Relaxed surfaces of Dy2Cr2Fe12Al3 (R-3m)

Miller indices refer to the conventional cell with roughly a = 8.5 Å, c = 12.5 Å. A slab's termination, or an adsorbate's site, needn't be the most stable one. Unless it was free, the lattice is the bulk crystal's, which may come from another functional.

A (10-11) slab (12 Al, 8 Cr, 8 Dy and 48 Fe atoms, net moment 116.9 μB), relaxed in r2SCAN:
76
Lattice="8.5576 0 0 0 9.7032 0 0 0 28.0968" pbc="T T F"
Al 4.279 5.443 7.489
Fe 2.16 4.758 8.625
Fe 6.397 4.758 8.625
Dy 0 7.058 8.621
Fe 2.14 9.533 8.577
Fe 6.418 9.533 8.577
Dy 4.279 2.345 8.655
Fe 1.227 2.217 8.944
Fe 7.331 2.217 8.944
Fe 3.046 7.045 8.971
Fe 5.512 7.045 8.971
Fe 0 4.284 9.686
Fe 4.279 9.186 9.651
Cr 0 0.145 10.04
Cr 4.279 5.002 10.222
Fe 2.674 1.134 10.781
Fe 5.883 1.134 10.781
Al 2.08 3.538 10.839
Al 6.478 3.538 10.839
Fe 1.61 5.982 10.84
Fe 6.947 5.982 10.84
Al 2.188 8.396 10.827
Al 6.369 8.396 10.827
Cr 0 2.001 11.465
Cr 4.279 6.892 11.461
Fe 4.279 2.821 11.788
Fe 0 7.68 11.775
Fe 2.938 4.778 12.841
Fe 5.62 4.778 12.841
Fe 1.347 9.636 12.811
Fe 7.211 9.636 12.811
Fe 2.197 2.323 13.028
Fe 6.36 2.323 13.028
Fe 2.081 7.199 13.034
Fe 6.477 7.199 13.034
Dy 0 4.834 13.077
Dy 4.279 9.691 13.07
Al 4.279 6.484 14.043
Al 0 1.601 14.054
Dy 4.279 3.251 15.02
Dy 0 8.098 15.027
Fe 2.198 0.886 15.062
Fe 6.36 0.886 15.062
Fe 2.082 5.762 15.069
Fe 6.476 5.762 15.069
Fe 1.341 3.308 15.256
Fe 7.217 3.308 15.256
Fe 2.932 8.153 15.286
Fe 5.625 8.153 15.286
Fe 4.279 0.405 16.322
Fe 0 5.264 16.309
Cr 0 1.194 16.636
Cr 4.279 6.085 16.631
Fe 2.669 2.104 17.257
Fe 5.889 2.104 17.257
Al 2.199 4.548 17.258
Al 6.359 4.548 17.258
Fe 1.605 6.952 17.316
Fe 6.953 6.952 17.316
Al 2.091 9.393 17.27
Al 6.467 9.393 17.27
Cr 0 3.084 17.875
Cr 4.279 7.941 18.057
Fe 4.279 3.802 18.41
Fe 0 8.603 18.446
Fe 1.233 1.04 19.126
Fe 7.324 1.04 19.126
Fe 3.052 5.868 19.152
Fe 5.506 5.868 19.152
Dy 0 5.74 19.442
Dy 4.279 1.028 19.475
Fe 2.119 3.328 19.472
Fe 6.439 3.328 19.472
Fe 2.139 8.255 19.52
Fe 6.419 8.255 19.52
Al 0 2.643 20.608

A (10-11) slab (6 Al, 4 Cr, 4 Dy and 24 Fe atoms, net moment 57.9 μB), relaxed in r2SCAN with the first 13 atoms held:
38
Lattice="6.4689 0 0 -0.8085 6.4181 0 0 0 27.1021" pbc="T T F"
Fe 0.946 0.934 11.841
Fe 4.852 5.363 11.841
Fe -0.293 3.149 12.043
Fe 2.499 6.315 12.043
Dy 2.878 3.167 12.059
Al 5.256 1.07 13.054
Dy 0.356 5.391 14.048
Fe 0.735 2.242 14.064
Fe 3.528 5.408 14.064
Fe 3.097 1.205 14.266
Fe 4.852 3.194 14.266
Fe 2.499 3.501 15.19
Cr 5.442 0.905 15.777
Fe 1.534 1.471 7.632
Fe 4.393 4.712 7.632
Dy 1.145 4.695 7.675
Fe 4.021 0.502 7.971
Fe 5.664 2.366 7.971
Fe 3.284 2.809 8.674
Cr 6.376 0.082 9.128
Fe 0.938 2.727 9.805
Fe 3.072 5.146 9.805
Al 2.453 0.757 9.859
Al 5.216 3.889 9.859
Cr 4.981 1.312 10.462
Fe 0.739 5.054 10.807
Al 1.623 1.445 16.279
Fe 0.108 3.421 16.31
Al 4.43 4.627 16.279
Fe 2.28 5.884 16.31
Cr 4.057 2.127 16.939
Fe -0.06 5.758 17.305
Fe 0.005 1.61 18.17
Fe 4.064 6.212 18.17
Dy 2.117 3.838 18.441
Fe 2.423 0.591 18.528
Fe 5.377 3.94 18.528
Al 4.396 1.828 19.553

A (0001) slab (9 Al, 6 Cr, 6 Dy and 36 Fe atoms, net moment 79.2 μB), relaxed in r2SCAN with the first 19 atoms held:
57
Lattice="8.5576 0 0 -4.2788 7.4111 0 0 0 27.0862" pbc="T T F"
Dy 0 4.941 11.846
Fe 2.652 0 11.98
Fe 5.905 0 11.98
Fe -1.326 2.297 11.98
Fe 1.326 2.297 11.98
Fe -2.953 5.114 11.98
Fe 2.953 5.114 11.98
Dy 4.279 2.47 12.114
Cr 0 0 12.895
Fe 4.279 0.033 13.992
Fe 2.168 3.689 13.992
Fe 6.39 3.689 13.992
Fe 2.168 1.252 14.143
Fe 6.39 1.252 14.143
Al 0 2.47 14.068
Fe 4.279 4.908 14.143
Al -2.139 6.176 14.068
Al 2.139 6.176 14.068
Cr 0 4.941 15.241
Dy 0 0 7.848
Fe 3.058 0.247 7.786
Fe 5.499 0.247 7.786
Fe 1.743 2.525 7.786
Fe 6.815 2.525 7.786
Fe 2.964 4.639 7.786
Fe 5.594 4.639 7.786
Dy 0 4.941 8.135
Cr 4.279 2.47 8.56
Fe 0 2.524 9.727
Fe -2.093 6.149 9.727
Fe 2.093 6.149 9.727
Al 2.125 1.227 9.905
Al 6.432 1.227 9.905
Fe -2.138 3.706 9.943
Fe 2.138 3.706 9.943
Al 4.279 4.957 9.905
Fe 0 7.41 9.943
Cr 0 0 10.845
Dy 4.279 2.47 15.921
Dy 0 0 16.229
Fe -1.267 2.768 16.228
Fe 1.267 2.768 16.228
Fe -2.515 4.93 16.228
Fe 2.515 4.93 16.228
Fe -1.248 7.124 16.228
Fe 1.248 7.124 16.228
Cr 0 4.941 17.553
Fe 2.259 1.304 17.899
Fe 6.299 1.304 17.899
Fe 4.279 4.803 17.899
Fe 0 2.185 18.288
Fe -2.386 6.318 18.288
Fe 2.386 6.318 18.288
Al -2.029 3.769 18.523
Al 2.029 3.769 18.523
Al 0 7.284 18.523
Cr 4.279 2.47 19.148

A (11-20) slab (9 Al, 6 Cr, 6 Dy and 36 Fe atoms, net moment 86.5 μB), relaxed in r2SCAN with the first 19 atoms held:
57
Lattice="6.4689 0 0 1.617 9.5675 0 0 0 26.8501" pbc="T T F"
Al 3.234 0 11.949
Cr 0.591 0.699 11.949
Dy 2.782 3.292 11.949
Fe 5.954 3.268 11.949
Fe 2.132 6.299 11.949
Dy 5.304 6.276 11.949
Cr 7.495 8.869 11.949
Fe 4.714 1.483 13.275
Fe 3.371 8.085 13.275
Fe 0.809 4.784 13.575
Fe 2.352 0.845 14.117
Al 0.404 2.392 14.088
Fe 4.925 3.939 14.06
Fe 3.161 5.628 14.06
Al 1.213 7.176 14.088
Fe 5.734 8.723 14.117
Fe 0 0 14.601
Fe 2.563 3.301 14.901
Fe 5.523 6.266 14.901
Al 4.043 4.784 7.507
Fe 1.345 1.578 7.706
Fe 6.741 7.989 7.706
Dy 4.66 1.599 7.777
Dy 3.425 7.969 7.777
Cr 6.673 4.132 7.958
Cr 1.413 5.435 7.958
Fe 2.589 3.304 8.95
Fe 5.497 6.264 8.95
Fe 0 0 9.362
Fe 2.376 0.831 9.678
Fe 5.71 8.737 9.678
Fe 4.896 3.913 9.784
Fe 3.19 5.655 9.784
Al 0.449 2.387 9.895
Al 7.637 7.181 9.895
Fe 0.809 4.784 10.411
Fe 4.715 1.5 10.621
Fe 3.371 8.068 10.621
Fe 1.297 1.541 16.248
Dy 4.458 1.502 16.212
Cr 6.688 4.061 16.209
Al 4.043 4.784 16.237
Cr 1.398 5.507 16.209
Fe 6.789 8.027 16.248
Dy 3.628 8.065 16.212
Fe 2.554 3.275 17.648
Fe 5.532 6.292 17.648
Fe 0 0 17.722
Fe 2.299 0.795 18.321
Fe 5.787 8.773 18.321
Fe 4.896 3.91 18.409
Fe 3.19 5.657 18.409
Al 6.794 2.328 18.509
Al 1.291 7.239 18.509
Fe 0.809 4.784 18.63
Fe 4.455 1.528 19.087
Fe 3.631 8.039 19.087

A (01-12) slab (9 Al, 6 Cr, 6 Dy and 36 Fe atoms, net moment 85.1 μB), relaxed in r2SCAN with the first 19 atoms held:
57
Lattice="6.4689 0 0 0 8.5576 0 0 0 28.8151" pbc="T T F"
Al 5.256 2.139 12.454
Al 5.256 6.418 12.454
Fe 6.176 4.279 13.33
Fe 3.097 1.326 13.363
Dy 2.878 4.279 13.354
Fe 3.097 7.231 13.363
Fe 0.735 2.168 14.001
Fe 0.735 6.39 14.001
Cr 5.442 0 14.147
Al 1.617 0 14.846
Fe 4.852 2.652 14.846
Fe 4.852 5.905 14.846
Cr 4.261 0 15.544
Fe 2.499 2.168 15.69
Fe 2.499 6.39 15.69
Fe 0.137 1.326 16.328
Dy 0.356 4.279 16.338
Fe 0.137 7.231 16.328
Fe 3.528 4.279 16.361
Al 6.064 2.038 7.538
Al 6.064 6.52 7.538
Fe 0.398 0 8.633
Dy 3.52 0 8.588
Fe 4.057 2.951 8.723
Fe 4.057 5.606 8.723
Cr 6.461 4.279 9.059
Fe 1.514 2.109 9.166
Fe 1.514 6.449 9.166
Fe 5.652 1.643 10.028
Fe 5.652 6.914 10.028
Al 2.48 4.279 10.09
Fe 3.253 2.06 10.881
Cr 5.014 4.279 10.931
Fe 3.253 6.497 10.881
Dy 1.139 0 11.568
Fe 4.327 0 11.555
Fe 0.946 2.963 11.556
Fe 0.946 5.594 11.556
Al 4.446 2.123 17.273
Al 4.446 6.434 17.273
Dy 2.102 0 18.148
Fe 5.394 0 18.117
Fe 2.271 2.96 18.147
Fe 2.271 5.598 18.147
Cr 4.675 4.279 18.729
Fe 6.441 2.045 18.859
Fe 6.441 6.513 18.859
Al 0.726 4.279 19.641
Fe 4.028 1.618 19.71
Fe 4.028 6.939 19.71
Fe 1.783 2.088 20.501
Fe 1.783 6.47 20.501
Cr 3.252 4.279 20.559
Dy 6.229 0 20.971
Fe 5.533 2.963 20.958
Fe 5.533 5.595 20.958
Fe 2.874 0 21.166

A (11-23) slab (12 Al, 8 Cr, 8 Dy and 48 Fe atoms, net moment 115.4 μB), relaxed in r2SCAN with the first 29 atoms held:
76
Lattice="6.4689 0 0 -0.8085 13.6988 0 0 0 28.0102" pbc="T T F"
Cr -0.218 5.436 11.856
Dy 1.165 10.21 12.415
Fe 4.337 10.219 12.437
Fe 1.544 3.354 12.477
Al 2.426 5.68 12.511
Fe 3.308 8.006 12.545
Al 5.256 12.529 12.511
Fe 0.515 1.141 12.585
Dy 3.687 1.15 12.607
Cr 5.07 5.924 13.166
Fe 5.66 3.195 13.437
Fe 0.946 7.44 13.437
Fe 3.097 12.085 13.647
Al 5.256 8.52 14.005
Fe 0.735 13.096 13.951
Fe 3.308 3.944 14.059
Fe 0.946 4.955 14.363
Fe 5.66 0.147 14.573
Fe 3.097 9.599 14.573
Cr 5.442 11.116 14.845
Dy 1.165 2.192 15.403
Fe 4.337 2.2 15.425
Al 5.256 4.511 15.499
Fe 0.735 9.034 15.465
Al 1.617 11.36 15.499
Fe 2.499 13.686 15.534
Fe -0.293 6.821 15.573
Dy 2.878 6.829 15.595
Cr 4.261 11.604 16.154
Fe 5 0.78 7.873
Fe 2.361 1.809 7.986
Fe 0.047 2.441 8.624
Cr 0.005 13.483 8.665
Fe 4.162 12.022 8.769
Fe 5.073 4.565 9.352
Al 6.05 6.818 9.436
Fe 4.085 2.406 9.502
Dy 1.917 4.653 9.51
Fe 1.459 11.401 9.459
Al 3.335 0.036 9.56
Fe 0.356 9.227 9.603
Dy 3.513 9.153 9.722
Cr 5.842 0.341 10.403
Fe 1.778 1.822 10.448
Fe 5.681 11.21 10.408
Fe 3.995 6.382 10.767
Fe 1.519 7.466 10.949
Al 6.066 2.91 11.002
Fe 3.269 11.891 11.035
Fe 0.962 13.002 11.378
Fe 5.657 8.186 11.527
Fe 3.88 3.914 11.561
Fe 4.862 8.871 16.468
Fe 0.169 13.125 16.452
Fe 3.092 4.036 16.621
Fe 0.79 5.131 16.943
Al 5.266 0.438 17.006
Fe 2.511 9.596 17.062
Fe 0.051 10.657 17.25
Fe 3.089 1.516 17.558
Cr 5.491 3.019 17.619
Fe 4.841 5.839 17.585
Al 1.549 3.293 18.437
Fe 3.66 7.822 18.352
Dy 0.512 7.874 18.36
Fe 0.781 0.926 18.512
Dy 2.132 12.388 18.512
Fe 2.523 5.654 18.557
Al 4.47 10.182 18.598
Fe 5.431 12.462 18.654
Fe -0.031 5.015 19.229
Fe 4.812 0.931 19.376
Cr 4.049 3.567 19.395
Fe 2.496 1.515 20.029
Fe -0.124 2.568 20.143
Al 4.43 6.22 20.071

A (12-32) slab (15 Al, 10 Cr, 10 Dy and 60 Fe atoms, net moment 134.1 μB), relaxed in r2SCAN with the first 34 atoms held:
95
Lattice="9.7032 0 0 1.078 10.6731 0 0 0 27.9312" pbc="T T F"
Al 2.426 1.715 11.685
Al 7.277 1.715 11.685
Fe 4.852 1.304 11.992
Fe 4.215 10.044 12.119
Dy 8.561 4.742 12.166
Fe 2.248 8.428 12.171
Fe 9.557 7.633 12.512
Fe 4.705 7.679 12.478
Cr 9.994 10.395 12.59
Fe 3.682 3.549 12.784
Al 5.391 5.337 12.963
Fe 7.099 7.124 13.143
Cr 0.787 0.278 13.337
Fe 1.225 3.04 13.415
Fe 6.076 2.995 13.449
Fe 6.567 0.629 13.808
Fe 8.534 2.245 13.756
Dy 2.22 5.931 13.761
Fe 5.93 9.369 13.935
Al 3.504 8.958 14.242
Al 8.355 8.958 14.242
Fe 1.078 8.546 14.549
Dy 3.709 1.311 14.723
Fe 7.099 4.998 14.728
Fe 9.066 6.613 14.676
Fe 9.557 4.248 15.035
Fe 4.705 4.202 15.069
Cr 5.142 6.964 15.147
Fe 8.534 0.118 15.341
Al 0.539 1.906 15.521
Fe 2.248 3.694 15.7
Cr 6.717 7.521 15.894
Fe 2.303 10.237 16.006
Fe 7.154 10.283 15.972
Al 4.188 1.601 7.772
Fe 3.572 10.43 7.975
Fe 6.076 3.228 8.3
Fe 6.039 9.889 8.254
Cr 9.966 7.145 8.366
Fe 1.296 9.837 8.366
Dy 1.043 2.13 8.612
Fe 8.393 9.42 8.628
Fe 6.73 7.607 8.733
Al 2.414 5.175 8.911
Al 7.521 5.221 8.924
Fe 4.974 5.437 8.967
Fe 6.011 1.174 9.539
Fe 8.062 2.902 9.65
Fe 9.793 4.637 9.596
Dy 3.792 8.114 9.641
Fe 8.496 0.534 9.836
Cr 3.784 3.08 9.901
Fe 3.647 0.371 9.951
Fe 8.46 7.02 10.421
Al 10.151 8.852 10.454
Fe 2.261 10.535 10.522
Cr 5.792 3.756 10.835
Fe 1.266 6.474 10.793
Fe 6.139 6.454 10.831
Fe 3.667 5.613 11.129
Fe 1.718 4.086 11.241
Dy 7.032 9.406 11.21
Fe 9.7 2.143 11.361
Dy 7.017 2.502 16.245
Fe 4.752 9.509 16.349
Fe 2.766 7.879 16.384
Fe 1.058 5.904 16.517
Al 3.507 5.553 16.78
Al 8.319 5.557 16.837
Fe 5.912 5.06 17.166
Fe 2.286 1.523 17.332
Fe 4.169 3.212 17.298
Dy 9.664 8.493 17.263
Cr 9.729 3.485 17.566
Fe 9.539 0.719 17.671
Fe 4.697 0.814 17.679
Fe 4.762 7.398 17.873
Fe 7.215 0.236 18.003
Al 6.57 9.114 18.029
Fe 2.279 6.821 18.546
Cr 1.988 4.128 18.565
Fe 7.077 6.771 18.644
Fe 5.875 2.662 18.858
Dy 3.163 9.7 18.861
Fe 7.505 4.471 19.007
Fe 9.653 6.007 18.961
Fe 1.015 1.865 19.416
Al 8.195 2.085 19.425
Al 3.552 2.065 19.57
Dy 4.685 5.224 19.739
Fe 9.911 10.272 19.743
Fe 8.291 8.424 19.866
Cr 5.852 0.208 20.111
Fe 5.702 8.158 20.053
Fe 0.898 7.952 20.152

A (02-21) slab (9 Al, 6 Cr, 6 Dy and 36 Fe atoms, net moment 86.6 μB), relaxed in r2SCAN with the first 22 atoms held:
57
Lattice="8.5576 0 0 -4.2788 8.7089 0 0 0 25.3639" pbc="T T F"
Fe 2.111 0.874 10.587
Fe 6.447 0.874 10.587
Dy 4.279 7.436 11.223
Fe -1.326 7.258 11.351
Fe 1.326 7.258 11.351
Al 4.279 0.601 11.777
Al -2.139 4.955 11.777
Al 2.139 4.955 11.777
Fe 2.953 2.652 12.203
Fe 5.605 2.652 12.203
Dy 0 2.474 12.332
Fe 2.111 0.327 12.968
Fe 6.447 0.327 12.968
Fe 4.279 4.668 13.015
Cr 0 5.729 13.295
Fe -2.652 6.607 13.554
Fe 2.652 6.607 13.554
Cr 0 7.484 13.814
Fe 2.168 4.177 14.141
Fe 6.39 4.177 14.141
Fe 4.279 8.545 14.093
Dy 4.279 2.031 14.777
Dy 0 4.218 7.831
Al 2.183 1.591 8.092
Al 6.374 1.591 8.092
Fe 3.014 3.96 8.105
Fe 5.544 3.96 8.105
Al 4.279 6.126 8.165
Dy 0 7.882 8.809
Fe -2.916 8.084 8.852
Fe 2.916 8.084 8.852
Fe 0 1.365 9.374
Fe -2.08 5.803 9.372
Fe 2.08 5.803 9.372
Cr 4.279 2.239 9.679
Fe 1.618 3.285 9.971
Fe 6.94 3.285 9.971
Cr 4.279 4.409 10.4
Fe 0 5.263 10.514
Fe 1.305 1.816 14.949
Fe 7.252 1.816 14.949
Al 0 3.899 15.278
Al -2.095 8.247 15.321
Al 2.095 8.247 15.321
Fe -1.271 5.958 15.768
Fe 1.271 5.958 15.768
Dy 4.279 5.686 15.939
Fe 2.191 3.57 16.547
Fe 6.367 3.57 16.547
Fe 0 8.118 16.687
Cr 4.279 8.702 16.728
Fe 2.521 1.138 17.194
Fe 6.037 1.138 17.194
Cr 0 2.26 17.396
Fe 4.279 2.88 17.602
Fe -2.075 7.326 17.644
Fe 2.075 7.326 17.644

A (01-11) slab (15 Al, 10 Cr, 10 Dy and 60 Fe atoms, net moment 144.3 μB), relaxed in r2SCAN with the first 28 atoms held:
95
Lattice="8.5576 0 0 -4.2788 14.5548 0 0 0 25.9039" pbc="T T F"
Fe -1.326 11.951 10.942
Fe 1.326 11.951 10.942
Cr 4.279 3.123 11.258
Fe 0 4.084 11.789
Fe 4.279 9.033 11.922
Al 0 13.836 11.856
Cr 0 9.994 12.453
Fe 2.953 1.166 12.769
Fe 5.605 1.166 12.769
Dy 0 0.962 12.85
Al 2.139 3.504 12.919
Al 6.418 3.504 12.919
Fe -2.168 8.282 12.894
Fe 2.168 8.282 12.894
Fe -2.652 10.781 12.919
Fe 2.652 10.781 12.919
Fe -2.168 13.281 12.943
Fe 2.168 13.281 12.943
Dy 4.279 6.045 12.987
Fe -1.326 5.841 13.068
Fe 1.326 5.841 13.068
Cr 0 11.569 13.384
Fe 4.279 12.53 13.915
Fe 4.279 2.923 14.048
Al 0 7.727 13.982
Cr 0 3.884 14.579
Fe -1.326 9.612 14.896
Fe 1.326 9.612 14.896
Fe 0 6.829 7.693
Cr 4.279 7.42 8.122
Al 2.164 1.124 8.468
Al 6.394 1.124 8.468
Fe 2.079 6.022 8.636
Fe 6.478 6.022 8.636
Fe -1.588 8.457 8.578
Fe 1.588 8.457 8.578
Dy 0 13.184 8.638
Fe -2.176 11.052 8.714
Fe 2.176 11.052 8.714
Dy 0 3.865 8.769
Fe -2.99 13.344 8.781
Fe 2.99 13.344 8.781
Fe 2.93 3.468 8.971
Fe 5.628 3.468 8.971
Cr 4.279 9.412 9.318
Fe 0 10.261 9.543
Fe 0 0.621 9.723
Al 4.279 5.356 9.811
Cr 4.279 1.36 10.123
Fe 2.949 7.314 10.617
Fe 5.608 7.314 10.617
Fe 1.627 2.336 10.719
Fe 6.931 2.336 10.719
Dy 0 7.097 10.711
Fe -2.128 14.41 10.723
Fe 2.128 14.41 10.723
Fe 2.076 4.883 10.811
Fe 6.482 4.883 10.811
Al -2.078 9.611 10.782
Al 2.078 9.611 10.782
Dy 4.279 12.164 10.971
Dy 4.279 9.387 14.892
Fe 2.207 2.133 15.041
Fe 6.351 2.133 15.041
Fe 2.661 4.687 15.125
Fe 5.897 4.687 15.125
Fe 2.12 7.161 15.134
Fe 6.437 7.161 15.134
Al -2.115 11.946 15.058
Al 2.115 11.946 15.058
Dy 0 14.454 15.139
Fe -2.963 14.26 15.208
Fe 2.963 14.26 15.208
Cr 0 5.681 15.733
Al 0 1.655 16.051
Fe 4.279 6.387 16.144
Fe 0 11.452 16.319
Cr 4.279 12.154 16.536
Fe 1.347 3.556 16.858
Fe 7.21 3.556 16.858
Dy 4.279 3.129 17.075
Fe 2.943 8.244 17.103
Fe 5.615 8.244 17.103
Fe -2.044 10.51 17.113
Fe 2.044 10.51 17.113
Fe 2.214 0.972 17.205
Fe 6.344 0.972 17.205
Dy 0 8.409 17.307
Fe -1.754 13.09 17.251
Fe 1.754 13.09 17.251
Al 2.112 5.899 17.383
Al 6.445 5.899 17.383
Cr 4.279 14.147 17.741
Fe 4.279 0.077 18.115
Al 4.279 10.082 18.161

A (21-31) slab (12 Al, 8 Cr, 8 Dy and 48 Fe atoms, net moment 106.9 μB), relaxed in r2SCAN with the first 30 atoms held:
76
Lattice="6.4689 0 0 2.4256 14.9756 0 0 0 26.0827" pbc="T T F"
Fe 5.954 3.132 11.337
Dy 2.782 3.154 11.344
Fe 3.969 10.597 11.301
Fe 4.18 13.176 11.251
Fe 3.371 8.127 11.443
Al 2.021 12.072 11.77
Fe 4.714 1.042 12.098
Fe 2.132 6.037 12.203
Dy 5.304 6.014 12.197
Fe 6.542 13.547 12.24
Fe 6.331 10.969 12.29
Fe 2.352 0.19 12.722
Cr 7.495 8.499 12.938
Fe 2.426 14.218 12.945
Al 0.404 1.681 13.137
Al 4.851 9.169 13.137
Fe 0.809 4.12 13.329
Cr 2.208 9.838 13.337
Fe 4.925 3.172 13.552
Fe 3.161 4.791 14.035
Fe 3.371 7.369 13.984
Dy 4.399 12.323 14.078
Fe 7.571 12.301 14.071
Fe 2.563 2.32 14.176
Al 1.213 6.265 14.504
Fe 6.331 10.211 14.832
Fe 1.324 0.23 14.937
Dy 4.495 0.207 14.93
Fe 5.523 5.162 15.024
Fe 5.734 7.74 14.973
Al 3.997 5.966 7.62
Al 8.466 13.174 7.65
Fe 6.49 14.77 7.996
Fe 6.485 0.666 8.079
Cr 1.015 6.015 8.145
Fe 2.871 3.898 8.544
Fe 2.401 1.464 8.616
Fe 6.679 8.772 8.583
Dy 3.404 8.969 8.658
Al 0.511 3.06 8.845
Fe 4.071 13.971 8.783
Fe 4.741 1.884 9.433
Fe 5.032 4.48 9.405
Dy 6.157 11.839 9.442
Fe 5.291 6.96 9.492
Fe 2.964 11.813 9.462
Fe 3.085 5.983 9.929
Cr 8.153 14.078 10.143
Al 5.715 14.971 10.384
Fe 0.807 4.974 10.459
Al 7.594 7.452 10.482
Cr 0.682 0.847 10.617
Fe 5.689 9.057 10.713
Fe 1.598 9.867 10.681
Fe 4.001 9.325 15.52
Cr 6.564 2.5 15.608
Fe 1.602 8.432 15.662
Al 2.08 10.888 15.822
Fe 2.417 13.383 15.824
Al 4.045 3.314 15.862
Cr 1.522 4.217 16.239
Fe 6.587 12.36 16.394
Fe 4.443 11.394 16.746
Fe 2.5 1.495 16.827
Dy 3.623 6.545 16.816
Fe 6.816 6.463 16.806
Fe 4.646 13.873 16.863
Al 0.25 0.388 17.353
Fe 5.653 4.312 17.442
Dy 6.195 9.366 17.588
Fe 2.975 9.534 17.625
Fe 6.854 14.355 17.712
Fe 4.817 1.967 17.818
Cr 2.349 12.389 18.092
Fe 0.842 2.692 18.238
Fe 3.181 3.674 18.174

A (01-15) slab (15 Al, 10 Cr, 10 Dy and 60 Fe atoms, net moment 136.3 μB), relaxed in r2SCAN with the first 37 atoms held:
95
Lattice="8.5576 0 0 4.2788 13.0385 0 0 0 27.2179" pbc="T T F"
Al 2.139 4.513 11.692
Al 6.418 4.513 11.692
Fe 6.931 11.032 11.692
Fe 10.184 11.032 11.692
Fe 4.279 3.336 12.17
Fe 2.168 2.133 12.417
Fe 6.39 2.133 12.417
Dy 8.558 8.649 12.356
Fe 2.953 8.856 12.428
Fe 5.605 8.856 12.428
Cr 4.279 11.325 12.559
Al 8.558 1.003 12.879
Cr 8.558 3.719 13.199
Fe 7.231 6.188 13.33
Fe 9.884 6.188 13.33
Fe 6.447 12.911 13.341
Fe 10.669 12.911 13.341
Dy 4.279 6.395 13.402
Fe 8.558 11.708 13.588
Fe 2.652 4.012 14.066
Fe 5.905 4.012 14.066
Al 6.418 10.531 14.066
Al 10.697 10.531 14.066
Fe 4.279 9.354 14.543
Dy 4.279 1.628 14.729
Fe 1.326 1.836 14.801
Fe 7.231 1.836 14.801
Fe 6.39 8.151 14.79
Fe 10.725 8.151 14.79
Cr 8.558 4.305 14.932
Al 8.558 7.021 15.252
Cr 8.558 9.736 15.572
Fe 2.168 5.89 15.714
Fe 6.39 5.89 15.714
Fe 7.231 12.206 15.703
Fe 9.884 12.206 15.703
Dy 4.279 12.413 15.775
Fe 2.016 3.193 7.827
Fe 6.541 3.193 7.827
Al 4.279 2.037 7.912
Cr 8.558 12.411 8.023
Cr 4.279 4.703 8.152
Fe 2.937 6.94 8.711
Fe 5.621 6.94 8.711
Fe 2.227 0.943 8.839
Fe 6.33 0.943 8.839
Dy 8.558 7.557 8.82
Fe 4.279 12.966 8.83
Al 6.328 11.467 9.138
Al 10.787 11.467 9.138
Fe 6.996 5.056 9.296
Fe 10.119 5.056 9.296
Fe 8.558 10.511 9.867
Fe 2.994 2.917 10.008
Fe 5.564 2.917 10.008
Dy 8.558 2.664 10.074
Fe 6.511 9.144 10.052
Fe 10.604 9.144 10.052
Cr 4.279 5.332 10.414
Al 4.279 7.998 10.512
Cr 4.279 10.616 10.494
Fe 1.304 0.078 10.944
Fe 7.254 0.078 10.944
Fe 6.497 6.929 10.987
Fe 10.619 6.929 10.987
Dy 4.279 0.413 11.095
Fe 8.558 5.683 11.202
Fe 4.279 4.673 16.015
Al 2.119 3.498 16.448
Al 6.438 3.498 16.448
Fe 5.95 10.011 16.481
Fe 11.165 10.011 16.481
Fe 8.558 2.292 16.918
Dy 4.279 7.649 16.99
Fe 2.117 1.091 17.174
Fe 6.441 1.091 17.174
Fe 7.24 7.904 17.168
Fe 9.876 7.904 17.168
Al 4.279 0.02 17.625
Cr 8.558 10.392 17.786
Dy 8.558 5.402 17.921
Fe 3.046 5.174 18.075
Fe 5.512 5.174 18.075
Fe 6.405 11.847 18.103
Fe 10.711 11.847 18.103
Cr 4.279 2.832 18.177
Fe 4.279 10.653 18.155
Fe 1.382 2.897 18.81
Fe 7.176 2.897 18.81
Al 6.257 9.434 18.999
Al 10.859 9.434 18.999
Fe 8.558 8.39 19.111
Dy 8.558 0.321 19.287
Fe 2.898 1.064 19.404
Fe 5.66 1.064 19.404
